Relaxed structures from a DFT study of these cases:
- MoCl5 adsorbed on a full inhibitor layer of HCOOH (bound by HCOOH + OH* → CHO2* + H2O; 4.5 per nm²) on amorphous Al2O3 with 7.2 OH per nm²
- the reaction [CHO2]* + MoCl5 → Cl* + [CHO2]MoCl4* at a full inhibitor layer of HCOOH (bound by HCOOH + OH* → CHO2* + H2O; 4.5 per nm²) on amorphous Al2O3 with 7.2 OH per nm²
- the reaction O-H* + MoCl5 → O-MoCl4* + HCl at a full inhibitor layer of HCOOH (bound by HCOOH + OH* → CHO2* + H2O; 4.5 per nm²) on amorphous Al2O3 with 7.2 OH per nm²
- MoCl5 adsorbed on a full inhibitor layer of HCOOH (bound by HCOOH + OH* → CHO2* + H2O; 4.5 per nm²), less one molecule per cell, on amorphous Al2O3 with 7.2 OH per nm²
- the reaction [CHO2]* + MoCl5 → Cl* + [CHO2]MoCl4* at a full inhibitor layer of HCOOH (bound by HCOOH + OH* → CHO2* + H2O; 4.5 per nm²), less one molecule per cell, on amorphous Al2O3 with 7.2 OH per nm²
- the reaction MoCl5 → MoCl4* + Cl* at a full inhibitor layer of HCOOH (bound by HCOOH + OH* → CHO2* + H2O; 4.5 per nm²), less one molecule per cell, on amorphous Al2O3 with 7.2 OH per nm²
- the reaction O-H* + MoCl5 → O-MoCl4* + HCl at a full inhibitor layer of HCOOH (bound by HCOOH + OH* → CHO2* + H2O; 4.5 per nm²), less one molecule per cell, on amorphous Al2O3 with 7.2 OH per nm²

They can include metastable forms and reference structures, such as a clean host or a free molecule. Learned potentials proposed many of the starting structures, and made any amorphous part.

A slab (Al36C5Cl5H14MoO66, net moment 1 μB), relaxed in r2SCAN+rVV10 with the first 52 atoms held:
127
Lattice="10.3634 0 0 -0.0736 10.699 0 0 0 30" pbc="T T F"
H 0.559 4.656 6
H 9.607 0.713 6.199
H 5.632 10.403 6.731
O 0.467 5.129 6.829
O 9.748 10.666 6.761
H 9.216 6.821 7.071
O 5.081 10.394 7.52
H 5.85 3.325 7.611
H 1.074 0.032 7.696
O 8.667 6.339 7.703
O 9.895 2.857 7.856
O 7.309 9.059 7.923
O 7.394 1.112 8.008
O 5.21 2.731 8.013
O 2.407 3.369 8.13
Al 9.449 4.684 8.081
Al 1.776 5.05 8.104
O 2.843 6.349 8.106
Al 8.641 10.293 8.097
O 1.708 0.529 8.281
Al 1.059 2.227 8.485
Al 5.694 1.061 8.626
O 7.882 4.029 8.639
O 9.609 8.793 8.656
Al 8.473 2.212 8.85
Al 5.698 9.097 8.78
Al 8.071 7.672 8.858
O 3.776 9.044 9.201
Al 3.864 3.176 9.336
O 0.419 4.942 9.326
O 9.387 0.712 9.424
Al 3.141 7.388 9.432
O 4.031 1.361 9.509
O 6.329 7.542 9.528
Al 2.936 10.63 9.5
O 5.972 10.427 9.972
Al 6.879 4.149 10.114
O 0.801 2.328 10.245
O 5.134 4.168 10.174
Al 10.305 8.272 10.16
O 1.593 7.613 10.329
O 9.011 7.104 10.36
O 7.605 2.534 10.503
O 2.728 4.054 10.619
Al 0.226 0.58 10.739
O 4.096 6.629 10.674
Al 0.954 4.024 10.781
O 1.936 10.629 10.955
O 7.274 5.504 11.122
Al 5.875 6.843 11.183
O 9.971 9.604 11.252
Al 4.009 4.947 11.604
Al 5.935 10.112 11.637
Al 8.879 5.942 11.721
O 10.068 4.573 11.961
Al 8.046 1.816 12.11
Al 1.989 7.266 12.06
O 6.408 8.423 12.173
O 9.766 1.299 12.269
O 4.412 10.5 12.45
O 6.923 0.534 12.592
O 2.481 5.654 12.573
O 5.235 5.972 12.619
O 0.283 7.462 12.671
Al 2.56 10.4 12.694
O 4.493 3.586 12.751
Al 10.085 9.172 12.901
O 2.747 8.52 13.022
O 2.296 1.471 13.173
O 7.606 3.137 13.165
O 8.636 5.967 13.552
O 0.88 10.236 13.561
Al 3.487 2.555 13.732
Al 5.992 3.325 13.737
Al 0.461 1.23 13.834
Al 9.71 4.385 13.818
Al 7.09 8.444 13.844
Al 5.275 0.202 14.017
O 8.833 8.635 13.996
Al 2.282 5.426 14.315
Al 5.15 6.137 14.321
O 5.035 1.891 14.436
O 0.217 2.914 14.391
Al 10.014 7.08 14.425
O 0.581 5.549 14.548
O 2.59 3.73 14.736
H 1.629 3.366 14.789
O 6.532 7.102 14.807
O 6.489 9.875 14.754
O 3.595 10.134 14.762
O 5.99 4.665 14.894
O 3.519 6.616 14.852
Al 2.816 8.369 14.867
O 9.085 1.011 15.044
Al 7.564 5.547 15.214
O 1.041 8.07 15.211
O 8.714 4.194 15.352
H 3.151 10.663 15.452
O 1.571 0.981 15.712
Al 7.801 10.648 15.686
Al 9.355 2.616 15.834
O 9.032 6.848 15.999
H 0.745 8.46 16.076
O 6.717 0.924 16.715
O 3.215 8.634 16.688
C 1.283 1.456 16.831
O 8.538 9.589 16.881
O 0.272 2.18 17.079
O 7.459 5.907 17.133
C 8.47 6.631 17.127
O 8.088 2.59 17.254
C 7.017 1.968 17.374
O 0.275 9.177 17.521
O 2.789 6.681 17.642
H 1.937 1.24 17.684
C 3.118 7.887 17.698
C 9.55 9.702 17.688
Cl 3.614 3.748 17.784
H 8.883 7.075 18.033
H 6.274 2.336 18.088
Cl 0.553 4.989 18.11
H 9.359 10.293 18.599
H 3.343 8.339 18.672
Mo 2.551 5.269 19.225
Cl 4.637 5.996 19.852
Cl 1.634 6.997 20.477
Cl 2.147 3.708 20.792

A slab (Al36C5Cl5H14MoO66, net moment 1 μB), relaxed in r2SCAN+rVV10 with the first 52 atoms held:
127
Lattice="10.3634 0 0 -0.0736 10.699 0 0 0 30" pbc="T T F"
H 0.559 4.656 6
H 9.607 0.713 6.199
H 5.632 10.403 6.731
O 0.467 5.129 6.829
O 9.748 10.666 6.761
H 9.216 6.821 7.071
O 5.081 10.394 7.52
H 5.85 3.325 7.611
H 1.074 0.032 7.696
O 8.667 6.339 7.703
O 9.895 2.857 7.856
O 7.309 9.059 7.923
O 7.394 1.112 8.008
O 5.21 2.731 8.013
O 2.407 3.369 8.13
Al 9.449 4.684 8.081
Al 1.776 5.05 8.104
O 2.843 6.349 8.106
Al 8.641 10.293 8.097
O 1.708 0.529 8.281
Al 1.059 2.227 8.485
Al 5.694 1.061 8.626
O 7.882 4.029 8.639
O 9.609 8.793 8.656
Al 8.473 2.212 8.85
Al 5.698 9.097 8.78
Al 8.071 7.672 8.858
O 3.776 9.044 9.201
Al 3.864 3.176 9.336
O 0.419 4.942 9.326
O 9.387 0.712 9.424
Al 3.141 7.388 9.432
O 4.031 1.361 9.509
O 6.329 7.542 9.528
Al 2.936 10.63 9.5
O 5.972 10.427 9.972
Al 6.879 4.149 10.114
O 0.801 2.328 10.245
O 5.134 4.168 10.174
Al 10.305 8.272 10.16
O 1.593 7.613 10.329
O 9.011 7.104 10.36
O 7.605 2.534 10.503
O 2.728 4.054 10.619
Al 0.226 0.58 10.739
O 4.096 6.629 10.674
Al 0.954 4.024 10.781
O 1.936 10.629 10.955
O 7.274 5.504 11.122
Al 5.875 6.843 11.183
O 9.971 9.604 11.252
Al 4.009 4.947 11.604
Al 5.934 10.112 11.637
Al 8.877 5.942 11.716
O 10.058 4.569 11.949
Al 8.049 1.815 12.107
Al 1.995 7.268 12.061
O 6.411 8.426 12.177
O 9.765 1.29 12.271
O 4.414 10.5 12.458
O 6.918 0.54 12.593
O 2.484 5.655 12.568
O 5.232 5.979 12.623
O 0.289 7.468 12.668
Al 2.563 10.399 12.694
O 4.503 3.583 12.752
Al 10.089 9.175 12.901
O 2.753 8.522 13.028
O 2.306 1.463 13.182
O 7.623 3.14 13.165
O 8.626 5.97 13.542
O 0.885 10.233 13.571
Al 3.498 2.551 13.736
Al 6.004 3.327 13.738
Al 0.461 1.226 13.84
Al 9.689 4.375 13.8
Al 7.095 8.442 13.849
Al 5.296 0.204 14.017
O 8.838 8.631 13.994
Al 2.273 5.42 14.309
Al 5.149 6.136 14.328
O 5.051 1.892 14.441
O 0.215 2.915 14.369
Al 10.018 7.073 14.411
O 0.569 5.538 14.508
O 2.581 3.724 14.721
H 1.614 3.363 14.753
O 6.528 7.108 14.819
O 6.513 9.884 14.76
O 3.63 10.115 14.789
O 6.004 4.671 14.886
O 3.511 6.607 14.857
Al 2.83 8.361 14.871
O 9.114 1.013 15.062
Al 7.568 5.555 15.22
O 1.052 8.049 15.216
O 8.713 4.193 15.35
H 3.199 10.643 15.486
O 1.588 1.012 15.735
Al 7.835 10.636 15.695
Al 9.375 2.629 15.836
O 9.041 6.817 15.982
H 0.775 8.372 16.111
O 3.149 8.621 16.706
O 6.787 0.881 16.784
C 1.348 1.578 16.822
O 8.615 9.537 16.829
O 0.337 2.307 17.063
C 8.523 6.586 17.13
O 7.495 5.889 17.157
O 8.146 2.572 17.282
C 7.105 1.913 17.455
Cl 4.137 3.721 17.512
Cl 1.245 5.283 17.628
O 0.289 9.067 17.602
C 9.614 9.705 17.643
H 2.05 1.449 17.656
O 3.68 6.769 17.807
C 3.241 7.944 17.759
H 8.996 6.989 18.027
H 6.407 2.233 18.234
H 9.464 10.465 18.43
H 2.926 8.428 18.693
Mo 3.099 5.162 19.044
Cl 5.127 5.503 20.031
Cl 2.291 3.421 20.23
Cl 2.119 6.697 20.489

A slab (Al36C5Cl5H14MoO66, net moment 1 μB), relaxed in r2SCAN+rVV10 with the first 52 atoms held:
127
Lattice="10.3634 0 0 -0.0736 10.699 0 0 0 30" pbc="T T F"
H 0.559 4.656 6
H 9.607 0.713 6.199
H 5.632 10.403 6.731
O 0.467 5.129 6.829
O 9.748 10.666 6.761
H 9.216 6.821 7.071
O 5.081 10.394 7.52
H 5.85 3.325 7.611
H 1.074 0.032 7.696
O 8.667 6.339 7.703
O 9.895 2.857 7.856
O 7.309 9.059 7.923
O 7.394 1.112 8.008
O 5.21 2.731 8.013
O 2.407 3.369 8.13
Al 9.449 4.684 8.081
Al 1.776 5.05 8.104
O 2.843 6.349 8.106
Al 8.641 10.293 8.097
O 1.708 0.529 8.281
Al 1.059 2.227 8.485
Al 5.694 1.061 8.626
O 7.882 4.029 8.639
O 9.609 8.793 8.656
Al 8.473 2.212 8.85
Al 5.698 9.097 8.78
Al 8.071 7.672 8.858
O 3.776 9.044 9.201
Al 3.864 3.176 9.336
O 0.419 4.942 9.326
O 9.387 0.712 9.424
Al 3.141 7.388 9.432
O 4.031 1.361 9.509
O 6.329 7.542 9.528
Al 2.936 10.63 9.5
O 5.972 10.427 9.972
Al 6.879 4.149 10.114
O 0.801 2.328 10.245
O 5.134 4.168 10.174
Al 10.305 8.272 10.16
O 1.593 7.613 10.329
O 9.011 7.104 10.36
O 7.605 2.534 10.503
O 2.728 4.054 10.619
Al 0.226 0.58 10.739
O 4.096 6.629 10.674
Al 0.954 4.024 10.781
O 1.936 10.629 10.955
O 7.274 5.504 11.122
Al 5.875 6.843 11.183
O 9.971 9.604 11.252
Al 4.009 4.947 11.604
Al 5.931 10.11 11.635
Al 8.879 5.942 11.721
O 10.069 4.574 11.961
Al 8.043 1.816 12.112
Al 1.99 7.268 12.06
O 6.409 8.425 12.174
O 9.761 1.296 12.27
O 4.409 10.502 12.447
O 6.909 0.538 12.596
O 2.483 5.656 12.572
O 5.236 5.973 12.619
O 0.285 7.462 12.671
Al 2.561 10.402 12.695
O 4.491 3.587 12.754
Al 10.088 9.172 12.901
O 2.748 8.522 13.023
O 2.297 1.472 13.175
O 7.603 3.139 13.165
O 8.637 5.969 13.551
O 0.881 10.237 13.561
Al 3.488 2.555 13.736
Al 5.991 3.33 13.738
Al 0.461 1.231 13.838
Al 9.712 4.387 13.819
Al 7.093 8.447 13.845
Al 5.293 0.209 14.005
O 8.835 8.634 13.995
Al 2.284 5.428 14.314
Al 5.152 6.141 14.32
O 5.039 1.894 14.438
O 0.214 2.915 14.389
Al 10.016 7.081 14.425
O 0.583 5.55 14.549
O 2.591 3.731 14.739
H 1.631 3.368 14.792
O 6.533 7.106 14.807
O 6.497 9.878 14.756
O 3.613 10.127 14.764
O 5.99 4.67 14.895
O 3.521 6.618 14.854
Al 2.818 8.372 14.867
O 9.08 1.014 15.047
Al 7.565 5.552 15.216
O 1.041 8.07 15.21
O 8.714 4.198 15.351
H 3.193 10.65 15.472
O 1.561 0.982 15.711
Al 7.804 10.647 15.696
Al 9.35 2.619 15.833
O 9.033 6.847 15.997
H 0.749 8.451 16.079
O 6.72 0.913 16.734
O 3.199 8.638 16.69
C 1.276 1.464 16.828
O 8.554 9.583 16.877
O 0.268 2.193 17.077
O 7.458 5.913 17.134
C 8.47 6.636 17.127
O 8.08 2.596 17.251
C 7.015 1.966 17.381
O 0.283 9.164 17.534
H 1.931 1.247 17.68
O 2.74 6.695 17.653
C 3.08 7.899 17.704
C 9.564 9.706 17.685
Cl 3.58 3.752 17.827
H 8.883 7.083 18.03
H 6.272 2.334 18.096
Cl 0.52 4.99 18.193
H 9.379 10.325 18.579
H 3.295 8.355 18.678
Mo 2.537 5.299 19.257
Cl 4.632 6.042 19.834
Cl 1.637 7.038 20.51
Cl 2.178 3.765 20.86

A slab (Al36C5H14O66), relaxed in r2SCAN+rVV10 with the first 52 atoms held:
121
Lattice="10.3634 0 0 -0.0736 10.699 0 0 0 27.5" pbc="T T F"
H 0.559 4.656 6
H 9.607 0.713 6.199
H 5.632 10.403 6.731
O 0.467 5.129 6.829
O 9.748 10.666 6.761
H 9.216 6.821 7.071
O 5.081 10.394 7.52
H 5.85 3.325 7.611
H 1.074 0.032 7.696
O 8.667 6.339 7.703
O 9.895 2.857 7.856
O 7.309 9.059 7.923
O 7.394 1.112 8.008
O 5.21 2.731 8.013
O 2.407 3.369 8.13
Al 9.449 4.684 8.081
Al 1.776 5.05 8.104
O 2.843 6.349 8.106
Al 8.641 10.293 8.097
O 1.708 0.529 8.281
Al 1.059 2.227 8.485
Al 5.694 1.061 8.626
O 7.882 4.029 8.639
O 9.609 8.793 8.656
Al 8.473 2.212 8.85
Al 5.698 9.097 8.78
Al 8.071 7.672 8.858
O 3.776 9.044 9.201
Al 3.864 3.176 9.336
O 0.419 4.942 9.326
O 9.387 0.712 9.424
Al 3.141 7.388 9.432
O 4.031 1.361 9.509
O 6.329 7.542 9.528
Al 2.936 10.63 9.5
O 5.972 10.427 9.972
Al 6.879 4.149 10.114
O 0.801 2.328 10.245
O 5.134 4.168 10.174
Al 10.305 8.272 10.16
O 1.593 7.613 10.329
O 9.011 7.104 10.36
O 7.605 2.534 10.503
O 2.728 4.054 10.619
Al 0.226 0.58 10.739
O 4.096 6.629 10.674
Al 0.954 4.024 10.781
O 1.936 10.629 10.955
O 7.274 5.504 11.122
Al 5.875 6.843 11.183
O 9.971 9.604 11.252
Al 4.009 4.947 11.604
Al 5.904 10.112 11.638
Al 8.88 5.941 11.709
O 10.061 4.573 11.939
Al 8.046 1.81 12.111
Al 2.009 7.288 12.066
O 6.405 8.437 12.187
O 9.755 1.268 12.281
O 4.398 10.513 12.493
O 6.878 0.556 12.592
O 2.494 5.668 12.564
O 5.237 5.973 12.618
O 0.301 7.466 12.652
Al 2.548 10.411 12.673
O 4.491 3.581 12.772
Al 10.098 9.173 12.899
O 2.761 8.545 13.046
O 2.322 1.443 13.225
O 7.614 3.142 13.156
O 8.639 5.973 13.527
O 0.894 10.224 13.572
Al 6.005 3.333 13.745
Al 3.512 2.533 13.772
Al 9.695 4.372 13.784
Al 0.452 1.204 13.899
Al 7.117 8.461 13.86
Al 5.382 0.21 14.012
O 8.863 8.615 13.998
O 0.216 2.919 14.33
Al 2.285 5.416 14.294
Al 5.161 6.147 14.32
Al 10.034 7.064 14.387
O 5.075 1.891 14.468
O 0.582 5.519 14.517
H 1.619 3.365 14.756
O 2.592 3.72 14.763
O 6.544 7.113 14.807
O 6.614 9.918 14.767
O 5.999 4.678 14.899
O 3.526 6.584 14.88
Al 2.846 8.358 14.897
O 3.888 9.957 14.915
O 9.142 1.013 15.092
Al 7.577 5.566 15.205
O 1.067 8.009 15.178
O 8.707 4.2 15.321
O 1.467 1.015 15.758
Al 9.376 2.654 15.83
H 3.854 10.208 15.848
Al 7.915 10.605 15.773
O 9.073 6.78 15.966
H 0.951 7.956 16.175
C 1.307 1.683 16.799
O 3.138 8.499 16.764
O 6.863 0.846 16.869
O 8.502 9.36 16.904
O 0.41 2.562 16.997
C 8.559 6.565 17.115
O 7.508 5.9 17.151
O 8.135 2.638 17.258
C 7.162 1.908 17.498
H 2.003 1.525 17.634
O 1.221 7.855 17.74
C 2.407 8.197 17.775
H 9.064 6.933 18.007
C 9.166 9.764 17.96
O 9.547 0.217 18.186
H 6.491 2.198 18.314
H 9.431 8.949 18.65
H 2.922 8.268 18.746

A slab (Al36C5H14O66), relaxed in r2SCAN+rVV10 with the first 52 atoms held:
121
Lattice="10.3634 0 0 -0.0736 10.699 0 0 0 27.5" pbc="T T F"
H 0.559 4.656 6
H 9.607 0.713 6.199
H 5.632 10.403 6.731
O 0.467 5.129 6.829
O 9.748 10.666 6.761
H 9.216 6.821 7.071
O 5.081 10.394 7.52
H 5.85 3.325 7.611
H 1.074 0.032 7.696
O 8.667 6.339 7.703
O 9.895 2.857 7.856
O 7.309 9.059 7.923
O 7.394 1.112 8.008
O 5.21 2.731 8.013
O 2.407 3.369 8.13
Al 9.449 4.684 8.081
Al 1.776 5.05 8.104
O 2.843 6.349 8.106
Al 8.641 10.293 8.097
O 1.708 0.529 8.281
Al 1.059 2.227 8.485
Al 5.694 1.061 8.626
O 7.882 4.029 8.639
O 9.609 8.793 8.656
Al 8.473 2.212 8.85
Al 5.698 9.097 8.78
Al 8.071 7.672 8.858
O 3.776 9.044 9.201
Al 3.864 3.176 9.336
O 0.419 4.942 9.326
O 9.387 0.712 9.424
Al 3.141 7.388 9.432
O 4.031 1.361 9.509
O 6.329 7.542 9.528
Al 2.936 10.63 9.5
O 5.972 10.427 9.972
Al 6.879 4.149 10.114
O 0.801 2.328 10.245
O 5.134 4.168 10.174
Al 10.305 8.272 10.16
O 1.593 7.613 10.329
O 9.011 7.104 10.36
O 7.605 2.534 10.503
O 2.728 4.054 10.619
Al 0.226 0.58 10.739
O 4.096 6.629 10.674
Al 0.954 4.024 10.781
O 1.936 10.629 10.955
O 7.274 5.504 11.122
Al 5.875 6.843 11.183
O 9.971 9.604 11.252
Al 4.009 4.947 11.604
Al 8.879 5.933 11.702
Al 5.934 10.137 11.667
O 10.053 4.555 11.938
Al 8.073 1.803 12.079
Al 2.003 7.224 12.085
O 9.802 1.331 12.246
O 6.361 8.414 12.175
O 7.089 0.446 12.524
O 5.285 5.908 12.572
O 0.268 7.451 12.64
O 4.421 10.497 12.58
O 4.517 3.537 12.738
O 2.508 5.639 12.672
Al 2.532 10.39 12.662
Al 10.092 9.162 12.897
O 2.711 8.554 13.026
O 2.322 1.439 13.227
O 7.618 3.088 13.175
O 8.63 5.944 13.532
O 0.866 10.251 13.566
Al 3.497 2.564 13.749
Al 6.003 3.28 13.733
Al 0.448 1.241 13.78
Al 9.738 4.369 13.785
Al 7.083 8.456 13.816
O 8.82 8.645 13.98
Al 5.133 0.126 14.215
Al 5.221 6.128 14.251
O 0.269 2.911 14.363
Al 9.997 7.047 14.365
O 5.023 1.86 14.486
O 0.564 5.533 14.488
Al 2.305 5.485 14.562
O 3.656 6.707 14.707
H 1.675 3.378 14.79
O 2.639 3.726 14.799
O 6.588 7.087 14.777
O 6.482 9.88 14.756
O 6.014 4.646 14.875
Al 2.816 8.321 14.877
O 9.19 1.01 15.059
O 0.993 8.084 15.129
O 3.6 10.015 15.057
Al 7.595 5.524 15.178
O 8.74 4.166 15.338
H 3.013 10.611 15.584
Al 7.86 10.642 15.604
Al 9.454 2.631 15.822
O 1.69 1.002 15.877
O 9.066 6.804 15.978
H 0.734 8.333 16.045
O 2.22 5.855 16.563
O 6.816 0.937 16.678
O 2.944 7.996 16.757
O 8.582 9.54 16.783
C 1.465 1.7 16.882
O 0.448 2.447 17.051
O 7.486 5.882 17.119
C 8.502 6.601 17.101
C 2.592 6.861 17.211
O 8.24 2.535 17.298
C 7.155 1.934 17.383
C 9.619 9.75 17.54
O 0.204 8.992 17.635
H 2.182 1.689 17.716
H 8.925 7.054 17.999
H 6.427 2.281 18.125
H 9.587 10.679 18.141
H 2.613 6.767 18.306

A slab (Al36C5Cl5H14MoO66, net moment 1 μB), relaxed in r2SCAN+rVV10 with the first 52 atoms held:
127
Lattice="10.3634 0 0 -0.0736 10.699 0 0 0 30" pbc="T T F"
H 0.559 4.656 6
H 9.607 0.713 6.199
H 5.632 10.403 6.731
O 0.467 5.129 6.829
O 9.748 10.666 6.761
H 9.216 6.821 7.071
O 5.081 10.394 7.52
H 5.85 3.325 7.611
H 1.074 0.032 7.696
O 8.667 6.339 7.703
O 9.895 2.857 7.856
O 7.309 9.059 7.923
O 7.394 1.112 8.008
O 5.21 2.731 8.013
O 2.407 3.369 8.13
Al 9.449 4.684 8.081
Al 1.776 5.05 8.104
O 2.843 6.349 8.106
Al 8.641 10.293 8.097
O 1.708 0.529 8.281
Al 1.059 2.227 8.485
Al 5.694 1.061 8.626
O 7.882 4.029 8.639
O 9.609 8.793 8.656
Al 8.473 2.212 8.85
Al 5.698 9.097 8.78
Al 8.071 7.672 8.858
O 3.776 9.044 9.201
Al 3.864 3.176 9.336
O 0.419 4.942 9.326
O 9.387 0.712 9.424
Al 3.141 7.388 9.432
O 4.031 1.361 9.509
O 6.329 7.542 9.528
Al 2.936 10.63 9.5
O 5.972 10.427 9.972
Al 6.879 4.149 10.114
O 0.801 2.328 10.245
O 5.134 4.168 10.174
Al 10.305 8.272 10.16
O 1.593 7.613 10.329
O 9.011 7.104 10.36
O 7.605 2.534 10.503
O 2.728 4.054 10.619
Al 0.226 0.58 10.739
O 4.096 6.629 10.674
Al 0.954 4.024 10.781
O 1.936 10.629 10.955
O 7.274 5.504 11.122
Al 5.875 6.843 11.183
O 9.971 9.604 11.252
Al 4.009 4.947 11.604
Al 5.953 10.1 11.624
Al 8.884 5.954 11.698
O 9.999 4.541 11.894
Al 8.069 1.814 12.108
Al 2.006 7.22 12.057
O 6.413 8.435 12.187
O 9.782 1.284 12.301
O 4.431 10.533 12.403
O 6.908 0.562 12.588
O 2.495 5.616 12.641
O 5.245 5.97 12.611
O 0.268 7.396 12.595
Al 2.622 10.385 12.677
O 4.476 3.599 12.808
Al 10.123 9.122 12.892
O 2.768 8.51 12.972
O 7.713 3.219 13.128
O 2.395 1.489 13.339
O 8.572 5.94 13.521
O 0.939 10.217 13.473
Al 6.053 3.382 13.705
Al 9.472 4.284 13.715
Al 0.606 1.208 13.772
Al 5.364 0.248 13.937
Al 3.559 2.612 13.942
Al 7.104 8.479 13.873
O 8.85 8.584 13.949
O 0.204 2.9 14.16
Al 5.135 6.176 14.308
Al 9.999 6.98 14.336
O 5.181 1.926 14.431
O 0.492 5.399 14.423
Al 2.23 5.429 14.421
O 3.704 10.096 14.708
O 6.522 7.131 14.816
Al 2.807 8.384 14.83
O 6.449 9.879 14.783
H 0.765 3.269 14.856
O 5.997 4.703 14.881
O 3.521 6.655 14.859
O 1.021 7.973 15.049
O 2.845 3.834 15.119
Al 7.543 5.623 15.239
O 8.488 1.186 15.263
O 8.621 4.185 15.371
H 3.502 10.5 15.568
O 0.88 0.785 15.658
O 9.061 6.795 15.935
H 0.814 8.257 16.004
Al 7.524 10.619 15.983
Al 8.76 2.642 16.133
O 2.996 8.723 16.635
C 0.641 1.325 16.754
O 0.014 2.438 16.899
Cl 3.618 1.567 17.004
O 8.227 9.324 16.983
C 8.601 6.577 17.111
O 6.508 0.711 17.216
Mo 3.045 3.833 17.203
Cl 1.636 5.663 17.161
O 7.555 5.91 17.18
O 7.535 2.691 17.481
O 0.934 8.687 17.497
C 2.165 8.785 17.608
H 1.006 0.85 17.665
C 6.694 1.808 17.801
Cl 4.826 4.855 17.827
H 9.145 6.942 17.982
C 8.771 9.762 18.092
O 9.082 0.239 18.307
H 2.625 8.941 18.592
H 6.057 2.024 18.664
H 8.986 8.983 18.833
Cl 4.94 7.203 18.9
Cl 2.114 3.278 19.187

A slab (Al36C5Cl5H14MoO66, net moment 1 μB), relaxed in r2SCAN+rVV10 with the first 52 atoms held:
127
Lattice="10.3634 0 0 -0.0736 10.699 0 0 0 30" pbc="T T F"
H 0.559 4.656 6
H 9.607 0.713 6.199
H 5.632 10.403 6.731
O 0.467 5.129 6.829
O 9.748 10.666 6.761
H 9.216 6.821 7.071
O 5.081 10.394 7.52
H 5.85 3.325 7.611
H 1.074 0.032 7.696
O 8.667 6.339 7.703
O 9.895 2.857 7.856
O 7.309 9.059 7.923
O 7.394 1.112 8.008
O 5.21 2.731 8.013
O 2.407 3.369 8.13
Al 9.449 4.684 8.081
Al 1.776 5.05 8.104
O 2.843 6.349 8.106
Al 8.641 10.293 8.097
O 1.708 0.529 8.281
Al 1.059 2.227 8.485
Al 5.694 1.061 8.626
O 7.882 4.029 8.639
O 9.609 8.793 8.656
Al 8.473 2.212 8.85
Al 5.698 9.097 8.78
Al 8.071 7.672 8.858
O 3.776 9.044 9.201
Al 3.864 3.176 9.336
O 0.419 4.942 9.326
O 9.387 0.712 9.424
Al 3.141 7.388 9.432
O 4.031 1.361 9.509
O 6.329 7.542 9.528
Al 2.936 10.63 9.5
O 5.972 10.427 9.972
Al 6.879 4.149 10.114
O 0.801 2.328 10.245
O 5.134 4.168 10.174
Al 10.305 8.272 10.16
O 1.593 7.613 10.329
O 9.011 7.104 10.36
O 7.605 2.534 10.503
O 2.728 4.054 10.619
Al 0.226 0.58 10.739
O 4.096 6.629 10.674
Al 0.954 4.024 10.781
O 1.936 10.629 10.955
O 7.274 5.504 11.122
Al 5.875 6.843 11.183
O 9.971 9.604 11.252
Al 4.009 4.947 11.604
Al 5.887 10.067 11.632
Al 8.873 5.945 11.698
O 10.029 4.566 11.908
Al 8.103 1.848 12.081
Al 2.014 7.238 12.104
O 6.413 8.431 12.181
O 9.773 1.267 12.274
O 6.923 0.566 12.507
O 2.509 5.64 12.648
O 5.273 5.948 12.593
O 0.297 7.481 12.645
O 4.529 3.559 12.712
Al 2.541 10.397 12.683
O 4.462 10.472 12.685
Al 10.104 9.181 12.901
O 7.622 3.139 13.144
O 2.752 8.551 13.104
O 2.369 1.417 13.164
O 8.604 5.992 13.505
O 0.895 10.234 13.576
Al 3.548 2.512 13.715
Al 6.018 3.413 13.709
Al 9.691 4.384 13.754
Al 5.721 0.439 13.87
Al 0.466 1.211 13.926
Al 7.115 8.477 13.865
O 8.855 8.63 13.99
O 0.193 2.931 14.281
Al 5.187 6.171 14.281
O 5.137 1.952 14.443
O 0.539 5.551 14.425
Al 9.98 7.06 14.36
Al 2.263 5.367 14.53
H 1.622 3.295 14.649
O 2.596 3.635 14.676
O 6.622 9.959 14.746
O 3.582 6.602 14.769
O 6.556 7.132 14.798
O 6.007 4.712 14.884
Al 2.747 8.182 14.925
O 9.158 1.01 15.091
Al 7.579 5.578 15.189
O 0.957 8.063 15.194
O 8.705 4.219 15.291
O 1.53 1.158 15.623
Al 9.366 2.673 15.819
Al 7.912 10.641 15.82
O 3.486 9.487 15.892
O 9.047 6.809 15.974
H 0.705 8.536 16.01
O 2.079 5.389 16.514
O 6.825 0.987 16.71
C 1.402 1.827 16.674
O 0.406 2.563 16.958
O 2.765 7.437 16.959
O 8.524 9.462 16.973
O 7.508 5.871 17.138
C 8.537 6.573 17.117
O 8.17 2.669 17.261
C 2.403 6.27 17.325
H 2.208 1.802 17.41
C 7.179 1.946 17.47
Mo 3.511 9.301 17.721
Cl 5.687 8.483 17.752
Cl 1.196 9.803 17.936
H 9.007 6.961 18.02
H 5.956 5.223 18.134
H 6.545 2.159 18.33
C 8.592 9.761 18.264
Cl 4.91 4.5 18.366
H 2.37 6.067 18.399
Cl 4.199 0.639 18.504
O 8.599 0.171 18.731
H 8.727 8.874 18.901
Cl 3.244 8.217 19.753
